Relaxed surfaces of NiIrGe2 (Pmn21)

Miller indices refer to the conventional cell with roughly a = 3.6 Å, b = 5.4 Å, c = 6.0 Å. A slab's termination, or an adsorbate's site, needn't be the most stable one. Unless it was free, the lattice is the bulk crystal's, which may come from another functional.

A (101) slab (12 Ge, 6 Ir and 6 Ni atoms), relaxed in RPBE with the first 14 atoms held:
24
Lattice="5.416 0 0 0 7.1851 0 0 0 22.7391" pbc="T T F"
Ge 3.082 1.235 6.108
Ge 2.334 4.827 6.108
Ni 1.302 2.737 6.944
Ni 4.114 6.329 6.944
Ir 3.984 3.309 7.095
Ir 1.432 6.901 7.095
Ge 5.129 1.23 7.993
Ge 0.287 4.823 7.993
Ge 2.377 2.992 9.057
Ge 3.039 6.584 9.057
Ni 1.348 0.915 9.953
Ni 4.068 4.508 9.953
Ir 4.043 1.449 10.269
Ir 1.373 5.041 10.269
Ge 0.239 3.025 11.179
Ge 5.177 6.618 11.179
Ge 2.386 1.172 12.255
Ge 3.03 4.765 12.255
Ni 4.064 2.702 13.117
Ni 1.352 6.294 13.117
Ir 1.345 3.263 13.337
Ir 4.071 6.855 13.337
Ge 0.387 1.168 14.16
Ge 5.029 4.76 14.16

A (101) slab (12 Ge, 6 Ir and 6 Ni atoms), relaxed in RPBE with the first 14 atoms held:
24
Lattice="5.416 0 0 0 7.1851 0 0 0 22.7391" pbc="T T F"
Ge 0.386 1.144 6.079
Ge 5.03 4.736 6.079
Ir 1.352 3.24 6.883
Ir 4.064 6.833 6.883
Ni 4.074 2.681 7.13
Ni 1.342 6.273 7.13
Ge 2.394 1.151 7.978
Ge 3.022 4.743 7.978
Ge 0.286 2.995 9.057
Ge 5.13 6.587 9.057
Ir 4.043 1.449 9.971
Ir 1.373 5.041 9.971
Ni 1.348 0.915 10.286
Ni 4.068 4.508 10.286
Ge 2.425 3 11.143
Ge 2.991 6.592 11.143
Ge 5.12 1.227 12.247
Ge 0.296 4.819 12.247
Ir 3.987 3.313 13.137
Ir 1.429 6.906 13.137
Ni 1.311 2.74 13.257
Ni 4.105 6.332 13.257
Ge 3.078 1.24 14.117
Ge 2.338 4.832 14.117

A (101) slab with H added as an adsorbate (12 Ge, 1 H, 6 Ir and 6 Ni atoms), relaxed in RPBE with the first 14 atoms held:
25
Lattice="5.416 0 0 0 7.1851 0 0 0 22.7391" pbc="T T F"
Ge 3.082 1.235 6.108
Ge 2.334 4.827 6.108
Ni 1.302 2.737 6.944
Ni 4.114 6.329 6.944
Ir 3.984 3.309 7.095
Ir 1.432 6.901 7.095
Ge 5.129 1.23 7.993
Ge 0.287 4.823 7.993
Ge 2.377 2.992 9.057
Ge 3.039 6.584 9.057
Ni 1.348 0.915 9.953
Ni 4.068 4.508 9.953
Ir 4.043 1.449 10.269
Ir 1.373 5.041 10.269
Ge 0.223 3.033 11.183
Ge 5.184 6.624 11.234
Ge 2.409 1.165 12.216
Ge 3.008 4.749 12.23
Ni 4.04 2.714 13.119
Ni 1.344 6.317 13.194
Ir 1.343 3.204 13.344
Ir 4.025 6.798 13.488
Ge 0.291 1.187 14.206
Ge 5.052 4.711 14.182
H 2.593 6.677 14.427

A (101) slab with H added as an adsorbate (12 Ge, 1 H, 6 Ir and 6 Ni atoms), relaxed in RPBE with the first 14 atoms held:
25
Lattice="5.416 0 0 0 7.1851 0 0 0 22.7391" pbc="T T F"
Ge 0.386 1.144 6.079
Ge 5.03 4.736 6.079
Ir 1.352 3.24 6.883
Ir 4.064 6.833 6.883
Ni 4.074 2.681 7.13
Ni 1.342 6.273 7.13
Ge 2.394 1.151 7.978
Ge 3.022 4.743 7.978
Ge 0.286 2.995 9.057
Ge 5.13 6.587 9.057
Ir 4.043 1.449 9.971
Ir 1.373 5.041 9.971
Ni 1.348 0.915 10.286
Ni 4.068 4.508 10.286
Ge 2.425 2.995 11.157
Ge 2.977 6.584 11.183
Ge 5.177 1.242 12.208
Ge 0.289 4.837 12.234
Ir 4.003 3.28 13.148
Ni 1.303 2.778 13.29
Ni 4.066 6.37 13.338
Ir 1.331 6.854 13.402
Ge 3.04 1.261 14.114
Ge 2.385 4.788 14.177
H 0.017 6.777 14.458
